Relaxed structures from a DFT study of N2 adsorbed on Mo(110), with half a layer of O in threefold hollows (2×1)

They can include metastable forms and reference structures, such as a clean host or a free molecule. Learned potentials proposed many of the starting structures, and made any amorphous part.

A slab (Mo64N2O8), relaxed in r2SCAN+rVV10 with the first 32 atoms held:
74
Lattice="10.8912 0 0 -3.6304 10.2683 0 0 0 25" pbc="T T F"
Mo 0.908 1.284 5
Mo 3.63 1.284 5
Mo 6.353 1.284 5
Mo 9.076 1.284 5
Mo 0 3.851 5
Mo 2.723 3.851 5
Mo 5.446 3.851 5
Mo 8.168 3.851 5
Mo -0.908 6.418 5
Mo 1.815 6.418 5
Mo 4.538 6.418 5
Mo 7.261 6.418 5
Mo -1.815 8.985 5
Mo 0.908 8.985 5
Mo 3.63 8.985 5
Mo 6.353 8.985 5
Mo 0 0 7.223
Mo 2.723 0 7.223
Mo 5.446 0 7.223
Mo 8.168 0 7.223
Mo -0.908 2.567 7.223
Mo 1.815 2.567 7.223
Mo 4.538 2.567 7.223
Mo 7.261 2.567 7.223
Mo -1.815 5.134 7.223
Mo 0.908 5.134 7.223
Mo 3.63 5.134 7.223
Mo 6.353 5.134 7.223
Mo -2.723 7.701 7.223
Mo 0 7.701 7.223
Mo 2.723 7.701 7.223
Mo 5.446 7.701 7.223
Mo 3.611 1.3 9.408
Mo 9.06 1.3 9.434
Mo 2.708 3.86 9.414
Mo 1.799 6.43 9.419
Mo 0.892 9.008 9.422
Mo 6.341 8.993 9.431
Mo 0.9 1.288 9.48
Mo 6.352 1.292 9.48
Mo -0.014 3.867 9.496
Mo 5.434 3.851 9.458
Mo 8.145 3.869 9.467
Mo -0.915 6.437 9.503
Mo 4.535 6.42 9.47
Mo 7.255 6.42 9.466
Mo -1.811 9.009 9.456
Mo 3.619 8.998 9.476
Mo 5.334 0.081 11.62
Mo 10.781 0.053 11.642
Mo 4.435 2.663 11.591
Mo 3.565 5.233 11.612
Mo 5.389 7.711 11.65
Mo 2.604 7.779 11.623
Mo 1.843 2.531 11.684
Mo 7.271 2.521 11.704
Mo 9.899 2.62 11.655
Mo 0.955 5.106 11.685
Mo 0.01 7.661 11.675
Mo 8.019 7.774 11.702
Mo -0.889 10.229 11.67
Mo 4.546 10.241 11.696
Mo 6.431 5.136 11.813
Mo 9.042 5.109 11.765
O 1.299 0.907 12.79
O 6.733 0.901 12.807
O 5.806 3.399 12.807
O 0.435 3.47 12.814
O 4.92 6.087 12.817
O 3.991 8.634 12.813
O -1.329 8.661 12.814
O -0.366 6.057 12.855
N 7.803 6.372 13.092
N 7.742 5.223 13.54

A slab (Mo64N2O8), relaxed in r2SCAN+rVV10 with the first 32 atoms held:
74
Lattice="10.8912 0 0 -3.6304 10.2683 0 0 0 25" pbc="T T F"
Mo 0.908 1.284 5
Mo 3.63 1.284 5
Mo 6.353 1.284 5
Mo 9.076 1.284 5
Mo 0 3.851 5
Mo 2.723 3.851 5
Mo 5.446 3.851 5
Mo 8.168 3.851 5
Mo -0.908 6.418 5
Mo 1.815 6.418 5
Mo 4.538 6.418 5
Mo 7.261 6.418 5
Mo -1.815 8.985 5
Mo 0.908 8.985 5
Mo 3.63 8.985 5
Mo 6.353 8.985 5
Mo 0 0 7.223
Mo 2.723 0 7.223
Mo 5.446 0 7.223
Mo 8.168 0 7.223
Mo -0.908 2.567 7.223
Mo 1.815 2.567 7.223
Mo 4.538 2.567 7.223
Mo 7.261 2.567 7.223
Mo -1.815 5.134 7.223
Mo 0.908 5.134 7.223
Mo 3.63 5.134 7.223
Mo 6.353 5.134 7.223
Mo -2.723 7.701 7.223
Mo 0 7.701 7.223
Mo 2.723 7.701 7.223
Mo 5.446 7.701 7.223
Mo 3.611 1.296 9.429
Mo 9.057 1.299 9.432
Mo 2.704 3.866 9.431
Mo 8.149 3.864 9.431
Mo 1.797 6.431 9.431
Mo 7.242 6.432 9.43
Mo 0.889 8.999 9.43
Mo 6.334 9 9.429
Mo 0.903 1.291 9.484
Mo 6.347 1.291 9.485
Mo -0.006 3.858 9.484
Mo 5.44 3.859 9.484
Mo -0.913 6.426 9.484
Mo 4.531 6.424 9.488
Mo -1.821 8.992 9.484
Mo 3.625 8.993 9.484
Mo 5.336 0.08 11.632
Mo 10.782 0.08 11.631
Mo 4.428 2.645 11.625
Mo 9.873 2.647 11.633
Mo 3.516 5.211 11.643
Mo 8.964 5.214 11.632
Mo 2.614 7.783 11.628
Mo 8.06 7.782 11.63
Mo 1.833 2.536 11.693
Mo 7.279 2.538 11.701
Mo 0.921 5.105 11.693
Mo 6.372 5.104 11.697
Mo 0.019 7.672 11.699
Mo 5.466 7.674 11.696
Mo -0.888 10.238 11.698
Mo 4.556 10.24 11.7
O 1.304 0.914 12.81
O 6.747 0.915 12.812
O 0.402 3.483 12.81
O 5.837 3.481 12.812
O -0.513 6.048 12.81
O 4.944 6.058 12.81
O -1.42 8.616 12.811
O 4.026 8.616 12.81
N 3.143 4.54 14.789
N 3.644 4.124 15.667

A slab (Mo64N2O8), relaxed in r2SCAN+rVV10 with the first 32 atoms held:
74
Lattice="10.8912 0 0 -3.6304 10.2683 0 0 0 25" pbc="T T F"
Mo 0.908 1.284 5
Mo 3.63 1.284 5
Mo 6.353 1.284 5
Mo 9.076 1.284 5
Mo 0 3.851 5
Mo 2.723 3.851 5
Mo 5.446 3.851 5
Mo 8.168 3.851 5
Mo -0.908 6.418 5
Mo 1.815 6.418 5
Mo 4.538 6.418 5
Mo 7.261 6.418 5
Mo -1.815 8.985 5
Mo 0.908 8.985 5
Mo 3.63 8.985 5
Mo 6.353 8.985 5
Mo 0 0 7.223
Mo 2.723 0 7.223
Mo 5.446 0 7.223
Mo 8.168 0 7.223
Mo -0.908 2.567 7.223
Mo 1.815 2.567 7.223
Mo 4.538 2.567 7.223
Mo 7.261 2.567 7.223
Mo -1.815 5.134 7.223
Mo 0.908 5.134 7.223
Mo 3.63 5.134 7.223
Mo 6.353 5.134 7.223
Mo -2.723 7.701 7.223
Mo 0 7.701 7.223
Mo 2.723 7.701 7.223
Mo 5.446 7.701 7.223
Mo 3.618 1.294 9.423
Mo 9.054 1.298 9.435
Mo 2.711 3.847 9.42
Mo 8.138 3.861 9.44
Mo 1.806 6.426 9.413
Mo 0.9 8.996 9.435
Mo 0.903 1.286 9.482
Mo 6.345 1.293 9.484
Mo -0.011 3.859 9.481
Mo 5.443 3.853 9.473
Mo -0.91 6.435 9.48
Mo 4.552 6.418 9.476
Mo 7.258 6.433 9.457
Mo -1.804 8.994 9.483
Mo 3.599 9.007 9.466
Mo 6.352 8.985 9.463
Mo 5.34 0.094 11.628
Mo 10.806 0.086 11.628
Mo 4.45 2.632 11.619
Mo 9.894 2.633 11.637
Mo 3.482 5.226 11.618
Mo 9.01 5.169 11.603
Mo 2.698 7.74 11.644
Mo 5.408 7.726 11.558
Mo 8.197 0.006 11.697
Mo 1.847 2.506 11.688
Mo 7.289 2.555 11.693
Mo 0.941 5.091 11.683
Mo 0.031 7.666 11.67
Mo -0.874 10.224 11.684
Mo 6.41 5.154 11.802
Mo 8.086 7.756 11.771
O 1.336 0.894 12.819
O 6.758 0.93 12.809
O 0.422 3.46 12.805
O 5.834 3.533 12.807
O -0.481 6.015 12.793
O -1.356 8.618 12.841
O 4.065 8.636 12.813
O 6.676 6.818 12.884
N 3.73 5.268 13.721
N 3.846 5.333 14.822

A slab (Mo64N2O8), relaxed in rev-vdW-DF2 with the first 32 atoms held:
74
Lattice="10.9054 0 0 -3.6351 10.2817 0 0 0 25.0325" pbc="T T F"
Mo 0.909 1.286 5.006
Mo 3.635 1.286 5.006
Mo 6.361 1.286 5.006
Mo 9.088 1.286 5.006
Mo 0 3.856 5.006
Mo 2.727 3.856 5.006
Mo 5.453 3.856 5.006
Mo 8.179 3.856 5.006
Mo -0.909 6.426 5.006
Mo 1.817 6.426 5.006
Mo 4.544 6.426 5.006
Mo 7.27 6.426 5.006
Mo -1.817 8.997 5.006
Mo 0.909 8.997 5.006
Mo 3.635 8.997 5.006
Mo 6.361 8.997 5.006
Mo 0 0 7.232
Mo 2.727 0 7.232
Mo 5.453 0 7.232
Mo 8.179 0 7.232
Mo -0.909 2.57 7.232
Mo 1.817 2.57 7.232
Mo 4.544 2.57 7.232
Mo 7.27 2.57 7.232
Mo -1.817 5.141 7.232
Mo 0.909 5.141 7.232
Mo 3.635 5.141 7.232
Mo 6.361 5.141 7.232
Mo -2.727 7.711 7.232
Mo 0 7.711 7.232
Mo 2.727 7.711 7.232
Mo 5.453 7.711 7.232
Mo 3.616 1.296 9.442
Mo 9.065 1.301 9.44
Mo 8.156 3.868 9.437
Mo 7.252 6.443 9.434
Mo 0.887 9.012 9.438
Mo 6.343 9.025 9.431
Mo 0.906 1.295 9.493
Mo 6.347 1.293 9.501
Mo -0.01 3.861 9.492
Mo 2.714 3.876 9.454
Mo 5.433 3.876 9.505
Mo -0.917 6.434 9.492
Mo 1.814 6.431 9.454
Mo 4.547 6.44 9.487
Mo -1.826 9.004 9.494
Mo 3.626 9.008 9.494
Mo 10.787 0.081 11.643
Mo 9.871 2.655 11.64
Mo 8.955 5.226 11.644
Mo 2.614 7.801 11.632
Mo 8.07 7.8 11.634
Mo 5.335 0.081 11.653
Mo 1.809 2.534 11.697
Mo 7.273 2.542 11.707
Mo 4.43 2.653 11.652
Mo 0.87 5.107 11.677
Mo 6.362 5.118 11.695
Mo 0.008 7.685 11.706
Mo 5.461 7.684 11.681
Mo -0.899 10.255 11.708
Mo 4.549 10.257 11.708
Mo 3.478 5.171 11.792
O 1.298 0.906 12.831
O 6.751 0.912 12.838
O 0.392 3.474 12.832
O 5.863 3.484 12.841
O -0.516 6.054 12.832
O -1.422 8.627 12.831
O 4.036 8.623 12.823
O 5.057 6.11 12.86
N 2.898 4.949 13.842
N 2.661 4.887 14.93

A slab (Mo64N2O8), relaxed in vdW-DF2 with the first 32 atoms held:
74
Lattice="11.1831 0 0 -3.7277 10.5435 0 0 0 25.67" pbc="T T F"
Mo 0.932 1.318 5.134
Mo 3.727 1.318 5.134
Mo 6.523 1.318 5.134
Mo 9.319 1.318 5.134
Mo 0 3.954 5.134
Mo 2.796 3.954 5.134
Mo 5.592 3.954 5.134
Mo 8.387 3.954 5.134
Mo -0.932 6.59 5.134
Mo 1.864 6.59 5.134
Mo 4.66 6.59 5.134
Mo 7.456 6.59 5.134
Mo -1.864 9.226 5.134
Mo 0.932 9.226 5.134
Mo 3.727 9.226 5.134
Mo 6.523 9.226 5.134
Mo 0 0 7.417
Mo 2.796 0 7.417
Mo 5.592 0 7.417
Mo 8.387 0 7.417
Mo -0.932 2.636 7.417
Mo 1.864 2.636 7.417
Mo 4.66 2.636 7.417
Mo 7.456 2.636 7.417
Mo -1.864 5.272 7.417
Mo 0.932 5.272 7.417
Mo 3.727 5.272 7.417
Mo 6.523 5.272 7.417
Mo -2.796 7.907 7.417
Mo 0 7.907 7.417
Mo 2.796 7.907 7.417
Mo 5.592 7.907 7.417
Mo 0.934 1.329 9.737
Mo 3.708 1.329 9.681
Mo 6.513 1.325 9.744
Mo 9.296 1.336 9.682
Mo -0.006 3.961 9.736
Mo 2.784 3.978 9.697
Mo 5.577 3.974 9.747
Mo 8.364 3.968 9.678
Mo -0.937 6.598 9.734
Mo 1.862 6.597 9.695
Mo 4.664 6.601 9.738
Mo 7.437 6.608 9.674
Mo -1.869 9.233 9.737
Mo 0.91 9.242 9.68
Mo 3.723 9.238 9.737
Mo 6.504 9.256 9.671
Mo 11.046 0.079 11.941
Mo 4.524 2.713 11.942
Mo 10.106 2.721 11.941
Mo 9.168 5.354 11.942
Mo 2.665 7.995 11.934
Mo 8.262 7.999 11.93
Mo 5.458 0.077 11.951
Mo 1.872 2.58 11.998
Mo 7.477 2.594 12.011
Mo 0.915 5.222 11.981
Mo 6.546 5.235 11.997
Mo 0.029 7.865 12.009
Mo 5.623 7.871 11.984
Mo -0.902 10.501 12.012
Mo 4.686 10.506 12.013
Mo 3.542 5.297 12.093
O 1.328 0.914 13.129
O 6.919 0.921 13.136
O 0.402 3.549 13.132
O 6.002 3.559 13.134
O -0.531 6.192 13.129
O 5.183 6.26 13.15
O -1.458 8.831 13.129
O 4.135 8.831 13.121
N 3.08 5.001 14.312
N 2.902 4.92 15.405

A slab (Mo64N2O8), relaxed in RPBE with the first 32 atoms held:
74
Lattice="10.9969 0 0 -3.6656 10.3679 0 0 0 25.2425" pbc="T T F"
Mo 0.917 1.297 5.048
Mo 3.665 1.297 5.048
Mo 6.415 1.297 5.048
Mo 9.164 1.297 5.048
Mo 0 3.888 5.048
Mo 2.749 3.888 5.048
Mo 5.499 3.888 5.048
Mo 8.247 3.888 5.048
Mo -0.917 6.48 5.048
Mo 1.833 6.48 5.048
Mo 4.582 6.48 5.048
Mo 7.331 6.48 5.048
Mo -1.833 9.072 5.048
Mo 0.917 9.072 5.048
Mo 3.665 9.072 5.048
Mo 6.415 9.072 5.048
Mo 0 0 7.293
Mo 2.749 0 7.293
Mo 5.499 0 7.293
Mo 8.247 0 7.293
Mo -0.917 2.592 7.293
Mo 1.833 2.592 7.293
Mo 4.582 2.592 7.293
Mo 7.331 2.592 7.293
Mo -1.833 5.184 7.293
Mo 0.917 5.184 7.293
Mo 3.665 5.184 7.293
Mo 6.415 5.184 7.293
Mo -2.749 7.776 7.293
Mo 0 7.776 7.293
Mo 2.749 7.776 7.293
Mo 5.499 7.776 7.293
Mo 3.646 1.308 9.523
Mo 9.141 1.312 9.519
Mo 2.736 3.91 9.538
Mo 8.224 3.901 9.516
Mo 1.832 6.485 9.539
Mo 7.312 6.497 9.514
Mo 0.895 9.088 9.519
Mo 6.396 9.101 9.511
Mo 0.914 1.307 9.573
Mo 6.402 1.303 9.581
Mo -0.01 3.895 9.572
Mo 5.48 3.909 9.585
Mo -0.924 6.487 9.571
Mo 4.586 6.494 9.572
Mo -1.84 9.08 9.573
Mo 3.658 9.084 9.574
Mo 5.384 0.08 11.745
Mo 10.88 0.082 11.733
Mo 4.467 2.679 11.742
Mo 9.954 2.677 11.73
Mo 9.034 5.27 11.733
Mo 2.638 7.868 11.727
Mo 8.142 7.867 11.725
Mo 1.821 2.547 11.796
Mo 7.335 2.557 11.803
Mo 0.882 5.142 11.782
Mo 6.419 5.158 11.791
Mo 0.009 7.743 11.803
Mo 5.51 7.745 11.778
Mo -0.906 10.335 11.806
Mo 4.588 10.338 11.804
Mo 3.507 5.206 11.903
O 1.313 0.904 12.938
O 6.81 0.911 12.944
O 0.392 3.492 12.939
O 5.921 3.506 12.945
O -0.516 6.097 12.938
O -1.428 8.692 12.938
O 4.077 8.69 12.93
O 5.118 6.165 12.968
N 3 4.94 14.016
N 2.811 4.858 15.116
